Relaxed structures from a DFT study of Y on Ga's site at the extrinsic stacking fault on (0001) in GaN (P63mc)

They can include metastable forms and reference structures, such as a clean host or a free molecule. Learned potentials proposed many of the starting structures, and made any amorphous part.

A guest at one site (Ga131N132Y), relaxed in r2SCAN:
264
Lattice="9.551 -5.5143 0 0 11.0286 0 0 0 28.5262" pbc="T T T"
N 4.776 -2.757 1.942
N 7.96 -2.758 1.941
N 0 0 1.943
N 3.184 0 1.943
N 6.368 0 1.942
N 1.592 2.757 1.943
N 4.775 2.756 1.941
N 7.959 2.757 1.942
N 0.001 5.514 1.942
N 3.184 5.514 1.942
N 6.368 5.514 1.942
N 1.592 8.272 1.941
Ga 6.368 -3.676 2.579
Ga 1.592 -0.919 2.582
Ga 4.776 -0.919 2.582
Ga 7.96 -0.92 2.579
Ga 0 1.838 2.582
Ga 3.184 1.838 2.582
Ga 6.367 1.838 2.579
Ga 1.592 4.595 2.582
Ga 4.776 4.594 2.579
Ga 7.96 4.595 2.582
Ga 0.001 7.353 2.579
Ga 3.184 7.353 2.579
N 6.369 -3.676 4.527
N 1.592 -0.919 4.532
N 4.776 -0.919 4.532
N 7.96 -0.921 4.527
N 0.001 1.838 4.532
N 3.184 1.838 4.532
N 6.366 1.838 4.527
N 1.592 4.596 4.532
N 4.775 4.594 4.527
N 7.959 4.595 4.532
N 0.001 7.354 4.527
N 3.183 7.354 4.527
Ga 7.96 -2.757 5.17
Ga 0 0 5.171
Ga 3.184 0 5.171
Ga 6.371 0 5.166
Ga 9.549 0.002 5.166
Ga 1.592 2.757 5.171
Ga 4.776 2.757 5.17
Ga 7.959 2.754 5.166
Ga 3.186 5.517 5.166
Ga 6.365 5.515 5.166
Ga 1.592 8.271 5.17
Ga 4.777 8.268 5.166
N 7.96 -2.758 7.121
N 3.187 -0.002 7.122
N 6.376 0 7.113
N 9.547 0.006 7.113
N 1.592 2.761 7.122
N 4.775 2.757 7.121
N 7.956 2.75 7.113
N 3.188 5.521 7.113
N 6.36 5.515 7.113
N 9.548 5.512 7.122
N 1.592 8.272 7.121
N 4.779 8.264 7.113
Ga 4.789 -0.927 7.741
Ga 1.592 4.611 7.741
Ga 7.946 4.587 7.741
Ga 1.592 -0.919 7.76
Ga 7.964 -0.919 7.762
Ga 0 1.838 7.76
Ga 3.184 1.838 7.76
Ga 6.365 1.834 7.762
Ga 9.549 1.842 7.762
Ga 4.772 4.595 7.762
Ga 6.37 7.349 7.762
Ga 3.186 7.356 7.762
N 1.592 -0.913 9.715
N 4.81 -0.939 9.679
N 7.972 -0.922 9.714
N 0.006 1.835 9.715
N 3.179 1.835 9.715
N 6.359 1.828 9.714
N 9.548 1.851 9.714
N 1.592 4.634 9.679
N 4.763 4.592 9.714
N 7.926 4.576 9.679
N 6.377 7.343 9.714
N 3.188 7.365 9.714
Ga 3.228 -0.025 10.312
Ga 1.592 2.807 10.312
Ga 9.508 5.489 10.312
Ga 4.79 -2.762 10.353
Ga 7.966 -2.761 10.357
Ga 6.379 -0.01 10.353
Ga 4.769 2.753 10.357
Ga 7.946 2.752 10.353
Ga 0.003 5.529 10.353
Ga 3.181 5.529 10.353
Ga 6.357 5.505 10.353
Ga 1.592 8.279 10.357
N 3.369 -0.107 12.234
N 1.592 2.97 12.234
N 9.367 5.407 12.234
N 7.97 -2.763 12.315
N 6.408 -0.016 12.308
N 9.545 0.043 12.308
N 7.925 2.73 12.308
N 4.765 2.751 12.315
N 6.327 5.498 12.308
N 3.19 5.558 12.308
N 4.81 8.244 12.308
N 1.592 8.284 12.315
Ga 9.535 -1.78 12.949
Ga 4.835 0.904 12.949
Ga 9.509 3.633 12.949
Ga 3.2 3.735 12.949
Ga 7.901 6.418 12.949
Ga 3.227 9.147 12.949
Ga 6.378 -1.844 12.958
Y 1.592 0.919 12.958
Ga 7.96 0.919 12.963
Ga 6.357 3.67 12.958
Ga 1.592 6.446 12.958
Ga 4.776 6.433 12.963
N 7.959 -4.592 14.914
N 6.366 -1.837 14.914
N 9.549 -1.84 14.914
N 4.776 0.922 14.914
N 7.959 0.919 14.92
N 3.187 3.675 14.914
N 6.369 3.677 14.914
N 1.592 6.431 14.914
N 4.776 6.433 14.92
N 0.003 9.189 14.914
N 3.181 9.189 14.914
N 1.592 0.919 15.147
Ga 6.365 -3.673 15.562
Ga 9.53 -3.664 15.622
Ga 4.773 -0.918 15.558
Ga 7.956 -0.918 15.562
Ga 6.37 1.841 15.562
Ga 3.205 1.85 15.622
Ga 1.592 4.592 15.558
Ga 4.779 4.596 15.562
Ga 7.962 4.597 15.558
Ga 0.002 7.349 15.562
Ga 3.183 7.349 15.562
Ga 1.592 10.085 15.621
N 6.364 -3.673 17.516
N 4.773 -0.917 17.514
N 7.955 -0.918 17.516
N 6.371 1.842 17.516
N 1.592 4.592 17.514
N 4.78 4.596 17.516
N 7.963 4.597 17.514
N 0.002 7.348 17.516
N 3.182 7.348 17.516
N 9.532 -3.665 17.562
N 3.203 1.849 17.562
N 1.592 10.087 17.562
Ga 7.944 -2.748 18.18
Ga -0.001 0 18.173
Ga 3.185 0 18.173
Ga 6.365 0.004 18.159
Ga 9.55 -0.004 18.159
Ga 1.592 2.758 18.173
Ga 4.791 2.766 18.18
Ga 7.964 2.758 18.159
Ga 3.186 5.51 18.159
Ga 6.37 5.518 18.159
Ga 1.592 8.254 18.18
Ga 4.771 8.272 18.159
N 4.774 -2.757 20.111
N 7.953 -2.753 20.125
N -0.001 -0.001 20.121
N 3.185 -0.001 20.121
N 6.366 0.002 20.111
N 1.592 2.758 20.121
N 4.782 2.761 20.125
N 7.961 2.757 20.111
N -0.001 5.512 20.111
N 3.185 5.512 20.111
N 6.369 5.516 20.111
N 1.592 8.264 20.125
Ga 9.549 -3.675 20.755
Ga 4.777 -0.92 20.755
Ga 7.957 -0.916 20.756
Ga 3.186 1.839 20.755
Ga 6.371 1.838 20.756
Ga 9.549 1.835 20.756
Ga 1.592 4.596 20.755
Ga 4.778 4.599 20.756
Ga 7.958 4.595 20.755
Ga 3.186 7.349 20.756
Ga 6.364 7.352 20.756
Ga 1.592 10.107 20.755
N 1.592 -0.92 22.705
N 4.777 -0.92 22.704
N 7.959 -0.918 22.705
N 0 1.838 22.705
N 3.185 1.838 22.705
N 6.369 1.837 22.705
N 9.55 1.837 22.705
N 1.592 4.596 22.704
N 4.776 4.597 22.705
N 7.958 4.595 22.704
N 3.185 7.351 22.705
N 6.366 7.352 22.705
Ga 4.776 -2.757 23.345
Ga 7.959 -2.757 23.342
Ga 0 0 23.342
Ga 3.184 0 23.342
Ga 6.368 0 23.345
Ga 1.592 2.757 23.342
Ga 4.776 2.757 23.342
Ga 7.96 2.757 23.345
Ga 0 5.514 23.345
Ga 3.184 5.514 23.345
Ga 6.368 5.514 23.345
Ga 1.592 8.271 23.342
N 4.776 -2.757 25.293
N 7.959 -2.757 25.292
N 0 0 25.292
N 3.184 0 25.292
N 6.367 0 25.293
N 1.592 2.757 25.292
N 4.776 2.757 25.292
N 7.96 2.757 25.293
N 0 5.514 25.293
N 3.184 5.514 25.293
N 6.368 5.514 25.293
N 1.592 8.271 25.292
Ga 6.368 -3.676 25.931
Ga 1.592 -0.919 25.93
Ga 4.775 -0.919 25.932
Ga 7.959 -0.919 25.931
Ga 0 1.838 25.93
Ga 3.184 1.838 25.93
Ga 6.368 1.838 25.931
Ga 1.592 4.595 25.932
Ga 4.776 4.595 25.931
Ga 7.96 4.595 25.932
Ga 0 7.352 25.931
Ga 3.184 7.352 25.931
N 6.368 -3.676 27.88
N 1.592 -0.919 27.88
N 4.775 -0.919 27.881
N 7.96 -0.919 27.88
N 0.001 1.838 27.88
N 3.184 1.838 27.88
N 6.368 1.838 27.88
N 1.592 4.595 27.881
N 4.776 4.595 27.88
N 7.96 4.595 27.881
N 0 7.352 27.88
N 3.184 7.352 27.88
Ga 4.776 -2.757 28.519
Ga 7.96 -2.758 28.519
Ga 0.001 0 28.52
Ga 3.184 0 28.52
Ga 6.367 0 28.519
Ga 1.592 2.757 28.52
Ga 4.775 2.757 28.519
Ga 7.959 2.757 28.519
Ga 0 5.514 28.519
Ga 3.184 5.514 28.519
Ga 6.368 5.514 28.519
Ga 1.592 8.272 28.519

A guest at one site (Ga131N132Y), relaxed in r2SCAN:
264
Lattice="9.551 -5.5143 0 0 11.0286 0 0 0 28.5262" pbc="T T T"
Ga 4.776 -2.757 -0.002
Ga 7.96 -2.758 -0.002
Ga 7.959 2.756 -0.002
Ga 0.001 5.514 -0.002
Ga 6.368 5.514 -0.002
Ga 1.592 8.271 -0.002
N 4.776 -2.757 1.947
N 7.96 -2.758 1.947
N 0.001 -0.001 1.946
N 3.184 0 1.946
N 6.368 -0.001 1.947
N 1.593 2.757 1.946
N 4.776 2.757 1.946
N 7.96 2.757 1.947
N 0.001 5.514 1.947
N 3.184 5.514 1.946
N 6.368 5.514 1.947
N 1.593 8.271 1.947
Ga 6.368 -3.677 2.585
Ga 1.592 -0.919 2.586
Ga 4.776 -0.919 2.586
Ga 7.96 -0.92 2.586
Ga 0.001 1.837 2.586
Ga 3.184 1.838 2.585
Ga 6.368 1.837 2.586
Ga 1.593 4.595 2.586
Ga 4.776 4.595 2.586
Ga 7.96 4.595 2.586
Ga 0.001 7.352 2.585
Ga 3.184 7.352 2.586
N 6.368 -3.677 4.533
N 1.592 -0.919 4.535
N 4.776 -0.919 4.535
N 7.96 -0.92 4.535
N 0.001 1.837 4.535
N 3.184 1.838 4.534
N 6.368 1.837 4.535
N 1.593 4.595 4.535
N 4.776 4.595 4.535
N 7.959 4.594 4.535
N 0.001 7.352 4.533
N 3.184 7.352 4.535
Ga 4.777 -2.757 5.173
Ga 7.96 -2.759 5.173
Ga 0 -0.001 5.174
Ga 3.184 0 5.173
Ga 6.368 -0.001 5.174
Ga 1.593 2.756 5.173
Ga 4.776 2.756 5.173
Ga 7.96 2.756 5.173
Ga 0.001 5.514 5.173
Ga 3.184 5.514 5.174
Ga 6.367 5.514 5.173
Ga 1.592 8.271 5.173
N 4.778 -2.757 7.121
N 7.96 -2.76 7.121
N 3.184 0 7.122
N 6.37 -0.002 7.124
N 1.593 2.756 7.122
N 4.776 2.756 7.122
N 7.96 2.754 7.121
N 0.002 5.515 7.121
N 3.184 5.516 7.124
N 6.366 5.515 7.121
N 9.55 5.513 7.124
N 1.59 8.272 7.121
Ga 6.368 -3.677 7.765
Ga 1.593 -0.92 7.761
Ga 4.776 -0.92 7.761
Ga 7.965 -0.922 7.758
Ga 0.001 1.838 7.761
Ga 3.184 1.838 7.762
Ga 6.368 1.837 7.761
Ga 1.593 4.595 7.761
Ga 4.776 4.595 7.761
Ga 7.955 4.592 7.758
Ga 0.001 7.352 7.765
Ga 3.184 7.357 7.758
N 6.368 -3.677 9.718
N 1.591 -0.918 9.71
N 4.778 -0.918 9.71
N 7.972 -0.927 9.705
N 0.002 1.835 9.71
N 3.184 1.838 9.711
N 6.367 1.835 9.71
N 1.595 4.595 9.71
N 4.774 4.595 9.71
N 7.948 4.588 9.705
N 0.001 7.352 9.718
N 3.184 7.366 9.705
Ga 3.184 0 10.349
Ga 6.381 -0.008 10.331
Ga 1.593 2.756 10.348
Ga 4.776 2.756 10.348
Ga 3.184 5.529 10.331
Ga 9.539 5.506 10.331
Ga 4.777 -2.752 10.354
Ga 7.964 -2.761 10.354
Ga 7.956 2.753 10.354
Ga 0.006 5.512 10.354
Ga 6.363 5.512 10.354
Ga 1.592 8.276 10.354
N 7.97 -2.766 12.308
N 4.779 -2.745 12.308
N 3.184 0.005 12.305
N 6.401 -0.02 12.271
N 7.95 2.748 12.308
N 1.598 2.754 12.305
N 4.771 2.754 12.305
N 0.013 5.51 12.308
N 6.356 5.51 12.308
N 9.519 5.495 12.271
N 3.184 5.552 12.271
N 1.59 8.284 12.308
Ga 6.382 -1.843 12.948
Ga 1.55 0.894 12.907
Ga 4.819 0.894 12.907
Ga 7.971 0.909 12.948
Ga 3.184 3.725 12.907
Ga 9.538 3.671 12.948
Ga 1.595 6.447 12.948
Ga 4.773 6.447 12.948
Ga 7.949 6.423 12.948
Ga 3.184 -1.83 12.954
Ga 0.008 3.672 12.954
Ga 6.361 3.672 12.954
N 1.409 0.813 14.829
N 4.959 0.813 14.829
N 3.184 3.887 14.829
N 6.403 -1.865 14.903
N 3.184 -1.826 14.911
N 8 0.902 14.903
N 9.517 3.649 14.903
N 0.012 3.669 14.911
N 6.357 3.669 14.911
N 7.92 6.416 14.903
N 1.587 6.476 14.903
N 4.782 6.476 14.903
Ga 9.493 -3.692 15.543
Ga 4.819 -0.962 15.543
Ga 6.427 1.822 15.543
Ga 1.577 4.653 15.543
Ga 4.792 4.653 15.543
Ga 1.549 10.066 15.543
Ga 6.368 -3.677 15.557
Ga 7.971 -0.926 15.554
Y 3.184 1.837 15.559
Ga 7.949 4.588 15.554
Ga 0.001 7.352 15.557
Ga 3.184 7.365 15.554
N 6.368 -3.677 17.513
N 1.594 -0.92 17.508
N 4.775 -0.92 17.508
N 7.959 -0.919 17.511
N 0.001 1.84 17.508
N 6.368 1.84 17.508
N 1.591 4.594 17.508
N 4.778 4.594 17.508
N 7.961 4.595 17.511
N 0.001 7.352 17.513
N 3.184 7.351 17.511
N 3.184 1.838 17.749
Ga 7.958 -2.756 18.158
Ga 0.002 0.001 18.157
Ga 3.184 -0.028 18.217
Ga 6.366 0.001 18.157
Ga 9.55 0.001 18.158
Ga 1.569 2.771 18.217
Ga 4.8 2.771 18.217
Ga 7.962 2.758 18.158
Ga 3.184 5.512 18.157
Ga 6.37 5.515 18.158
Ga 1.592 8.269 18.158
Ga 4.776 8.269 18.158
N 7.958 -2.757 20.11
N 0.002 0 20.112
N 6.367 0 20.112
N 7.962 2.757 20.11
N -0.001 5.516 20.11
N 3.184 5.513 20.112
N 6.369 5.516 20.11
N 1.592 8.269 20.11
N 4.777 8.269 20.11
N 3.184 -0.023 20.155
N 1.573 2.768 20.155
N 4.796 2.768 20.155
Ga 3.184 1.838 20.745
Ga 6.368 -3.676 20.752
Ga 9.541 -3.679 20.768
Ga 4.784 -0.927 20.768
Ga 7.96 -0.919 20.752
Ga 6.379 1.835 20.768
Ga 1.589 4.606 20.768
Ga 4.779 4.606 20.768
Ga 7.96 4.595 20.752
Ga 0.001 7.352 20.752
Ga 3.184 7.352 20.752
Ga 1.585 10.101 20.768
N 6.368 -3.677 22.703
N 9.547 -3.679 22.715
N 4.781 -0.922 22.715
N 7.961 -0.92 22.703
N 3.184 1.838 22.703
N 6.373 1.835 22.715
N 1.593 4.6 22.715
N 4.776 4.6 22.715
N 7.959 4.594 22.703
N 0.001 7.352 22.703
N 3.184 7.353 22.703
N 1.588 10.107 22.715
Ga 7.958 -2.757 23.348
Ga 3.184 0 23.343
Ga 9.55 0.001 23.348
Ga 1.593 2.756 23.343
Ga 4.775 2.756 23.343
Ga 7.962 2.758 23.348
Ga 6.37 5.515 23.348
Ga 1.592 8.269 23.348
Ga 4.777 8.269 23.348
Ga 6.371 -0.002 23.351
Ga 3.184 5.518 23.351
Ga 9.548 5.512 23.351
N 7.959 -2.757 25.297
N 3.184 -0.001 25.294
N 6.369 -0.001 25.299
N 1.592 2.757 25.294
N 4.776 2.757 25.294
N 7.961 2.758 25.297
N -0.001 5.515 25.297
N 3.184 5.515 25.299
N 6.369 5.515 25.297
N 1.593 8.27 25.297
N 4.776 8.27 25.297
N 0 11.028 25.299
Ga 6.368 -3.677 25.937
Ga 1.593 -0.92 25.935
Ga 4.776 -0.92 25.935
Ga 7.96 -0.919 25.938
Ga 0.001 1.838 25.935
Ga 3.184 1.838 25.933
Ga 6.368 1.838 25.935
Ga 1.592 4.594 25.935
Ga 4.777 4.594 25.935
Ga 7.96 4.595 25.938
Ga 0.001 7.352 25.937
Ga 3.184 7.352 25.938
N 6.368 -3.677 27.886
N 1.593 -0.92 27.884
N 4.776 -0.92 27.884
N 7.96 -0.92 27.886
N 0.001 1.838 27.884
N 3.184 1.838 27.883
N 6.368 1.838 27.884
N 1.592 4.595 27.884
N 4.776 4.595 27.884
N 7.96 4.595 27.886
N 0.001 7.352 27.886
N 3.184 7.352 27.886
Ga 0.001 0 28.523
Ga 3.184 0 28.523
Ga 6.368 0 28.523
Ga 1.593 2.757 28.523
Ga 4.776 2.757 28.523
Ga 3.184 5.514 28.523

A guest at one site (Ga131N132Y), relaxed in r2SCAN:
264
Lattice="9.551 -5.5143 0 0 11.0286 0 0 0 28.5262" pbc="T T T"
N 4.775 -2.757 1.934
N 7.961 -2.758 1.942
N 0 0 1.944
N 3.181 -0.002 1.942
N 6.367 0 1.936
N 1.589 2.756 1.942
N 4.775 2.757 1.934
N 7.958 2.76 1.942
N 0 5.514 1.934
N 3.183 5.514 1.936
N 6.369 5.513 1.942
N 1.592 8.274 1.942
Ga 6.366 -3.675 2.574
Ga 1.589 -0.918 2.588
Ga 4.777 -0.921 2.575
Ga 7.96 -0.917 2.575
Ga 0 1.835 2.588
Ga 3.185 1.839 2.574
Ga 6.365 1.838 2.575
Ga 1.591 4.597 2.575
Ga 4.774 4.594 2.575
Ga 7.961 4.597 2.588
Ga 0 7.351 2.574
Ga 3.185 7.352 2.575
N 6.363 -3.674 4.521
N 1.588 -0.917 4.544
N 4.778 -0.922 4.523
N 7.96 -0.915 4.523
N 0 1.834 4.544
N 3.187 1.84 4.521
N 6.363 1.837 4.523
N 1.591 4.599 4.523
N 4.772 4.592 4.523
N 7.962 4.597 4.544
N 0 7.348 4.521
N 3.187 7.351 4.523
Ga 4.774 -2.757 5.17
Ga 7.95 -2.751 5.159
Ga 0 0 5.205
Ga 3.193 0.004 5.159
Ga 6.367 0 5.166
Ga 7.958 2.746 5.159
Ga 1.6 2.763 5.159
Ga 4.776 2.758 5.17
Ga 0 5.513 5.17
Ga 3.183 5.514 5.166
Ga 6.357 5.519 5.159
Ga 1.592 8.261 5.159
N 4.774 -2.756 7.122
N 7.94 -2.742 7.101
N 3.207 0.009 7.102
N 6.367 0 7.113
N 7.955 2.733 7.101
N 1.611 2.773 7.101
N 4.777 2.758 7.122
N 0 5.512 7.122
N 3.183 5.514 7.113
N 6.344 5.523 7.101
N 1.596 8.247 7.102
N 0 0 7.192
Ga 1.647 -0.951 7.728
Ga 0 1.902 7.728
Ga 7.903 4.563 7.728
Ga 6.367 -3.676 7.761
Ga 4.786 -0.921 7.765
Ga 7.955 -0.909 7.765
Ga 3.184 1.838 7.761
Ga 6.36 1.83 7.765
Ga 1.595 4.605 7.765
Ga 4.765 4.594 7.765
Ga 3.19 7.344 7.765
Ga 0 7.352 7.761
N 1.796 -1.037 9.643
N 0 2.074 9.642
N 7.754 4.477 9.642
N 6.379 -3.683 9.718
N 4.82 -0.934 9.717
N 7.949 -0.873 9.717
N 3.171 1.831 9.718
N 6.332 1.807 9.717
N 1.601 4.641 9.717
N 4.731 4.581 9.717
N 3.218 7.321 9.717
N 0 7.366 9.718
Y 0 0 10.305
Ga 4.785 -2.763 10.359
Ga 7.939 -2.695 10.357
Ga 3.247 -0.014 10.357
Ga 6.367 0 10.374
Ga 7.915 2.709 10.357
Ga 1.611 2.819 10.357
Ga 4.765 2.751 10.359
Ga 0 5.526 10.359
Ga 3.183 5.514 10.374
Ga 6.303 5.5 10.357
Ga 1.636 8.223 10.357
N 4.774 -2.757 12.317
N 7.955 -2.757 12.319
N 3.186 0.003 12.319
N 6.367 0 12.329
N 1.596 2.757 12.319
N 4.777 2.758 12.317
N 7.961 2.753 12.319
N 0 5.513 12.317
N 3.183 5.514 12.329
N 6.365 5.518 12.319
N 1.59 8.268 12.319
N 0 0 12.511
Ga 7.943 -4.586 13.014
Ga 3.182 -1.837 12.962
Ga 6.363 -1.838 12.969
Ga 1.608 0.928 13.014
Ga 4.778 0.923 12.969
Ga 7.961 0.915 12.969
Ga 0 3.674 12.962
Ga 3.188 3.676 12.969
Ga 6.369 3.677 12.962
Ga 1.59 6.429 12.969
Ga 4.773 6.437 12.969
Ga 0 9.172 13.014
N 3.18 -1.836 14.917
N 6.362 -1.837 14.922
N 4.778 0.923 14.922
N 7.961 0.914 14.922
N 0 3.673 14.917
N 3.188 3.677 14.922
N 6.37 3.678 14.917
N 1.59 6.429 14.922
N 4.772 6.437 14.922
N 7.942 -4.586 14.958
N 1.609 0.929 14.958
N 0 9.171 14.958
Ga 6.354 -3.669 15.58
Ga 1.592 -0.919 15.573
Ga 4.772 -0.916 15.562
Ga 7.958 -0.924 15.562
Ga 0 1.838 15.573
Ga 3.196 1.845 15.58
Ga 6.371 1.839 15.562
Ga 1.593 4.591 15.562
Ga 4.779 4.598 15.562
Ga 7.959 4.595 15.573
Ga 0 7.338 15.58
Ga 3.179 7.354 15.562
N 6.361 -3.673 17.528
N 1.593 -0.92 17.524
N 4.773 -0.918 17.515
N 7.958 -0.921 17.515
N 0 1.839 17.524
N 3.19 1.842 17.528
N 6.369 1.839 17.515
N 1.592 4.593 17.515
N 4.777 4.597 17.515
N 7.958 4.594 17.524
N 0 7.345 17.529
N 3.181 7.353 17.515
Ga 4.77 -2.754 18.163
Ga 7.957 -2.757 18.163
Ga 0 0 18.163
Ga 3.184 0.001 18.163
Ga 6.367 0 18.157
Ga 1.593 2.757 18.163
Ga 4.78 2.76 18.163
Ga 7.96 2.756 18.163
Ga 0 5.508 18.163
Ga 3.183 5.514 18.157
Ga 6.366 5.516 18.163
Ga 1.591 8.27 18.163
N 4.773 -2.756 20.112
N 7.958 -2.757 20.112
N 0 0 20.112
N 3.184 0 20.112
N 6.367 0 20.108
N 1.592 2.757 20.112
N 4.777 2.758 20.112
N 7.959 2.756 20.112
N 0 5.512 20.112
N 3.183 5.514 20.108
N 6.367 5.515 20.112
N 1.591 8.271 20.112
Ga 6.366 -3.676 20.75
Ga 3.184 1.839 20.75
Ga 0 7.351 20.75
Ga 1.592 -0.919 20.75
Ga 4.775 -0.918 20.751
Ga 7.958 -0.919 20.751
Ga 0 1.838 20.75
Ga 6.368 1.837 20.751
Ga 1.592 4.595 20.751
Ga 4.775 4.596 20.751
Ga 7.959 4.595 20.75
Ga 3.183 7.352 20.751
N 6.367 -3.676 22.699
N 1.591 -0.919 22.7
N 4.775 -0.919 22.7
N 7.958 -0.919 22.7
N 0 1.838 22.7
N 3.184 1.838 22.699
N 6.367 1.838 22.7
N 1.592 4.595 22.7
N 4.775 4.595 22.7
N 7.959 4.595 22.7
N 0 7.352 22.699
N 3.183 7.352 22.7
Ga 4.775 -2.757 23.339
Ga 7.959 -2.758 23.339
Ga 0 0 23.339
Ga 3.183 0 23.339
Ga 6.367 0 23.339
Ga 1.592 2.757 23.339
Ga 4.775 2.757 23.339
Ga 7.959 2.757 23.339
Ga 0 5.514 23.339
Ga 3.183 5.514 23.339
Ga 6.367 5.514 23.339
Ga 1.591 8.271 23.339
N 4.775 -2.757 25.289
N 7.959 -2.758 25.288
N 0 0 25.288
N 3.183 0 25.288
N 6.367 0 25.289
N 1.591 2.757 25.288
N 4.775 2.757 25.289
N 7.959 2.757 25.288
N 0 5.514 25.289
N 3.183 5.514 25.289
N 6.367 5.514 25.288
N 1.591 8.272 25.288
Ga 6.367 -3.677 25.928
Ga 1.591 -0.919 25.928
Ga 4.775 -0.919 25.927
Ga 7.959 -0.92 25.927
Ga 0 1.837 25.928
Ga 3.183 1.838 25.928
Ga 6.368 1.838 25.927
Ga 1.591 4.594 25.927
Ga 4.776 4.595 25.927
Ga 7.959 4.595 25.928
Ga 0 7.353 25.928
Ga 3.183 7.353 25.927
N 6.368 -3.677 27.878
N 1.591 -0.919 27.878
N 4.774 -0.918 27.876
N 7.959 -0.92 27.876
N 0 1.837 27.878
N 3.182 1.837 27.878
N 6.368 1.839 27.876
N 1.592 4.594 27.876
N 4.776 4.596 27.876
N 7.96 4.596 27.878
N 0 7.353 27.878
N 3.182 7.353 27.876
Ga 4.775 -2.757 28.513
Ga 7.96 -2.758 28.518
Ga 0 0 28.52
Ga 3.182 -0.001 28.518
Ga 6.367 0 28.513
Ga 1.59 2.756 28.518
Ga 4.775 2.757 28.513
Ga 7.959 2.758 28.518
Ga 0 5.514 28.513
Ga 3.183 5.514 28.513
Ga 6.368 5.513 28.518
Ga 1.592 8.273 28.518
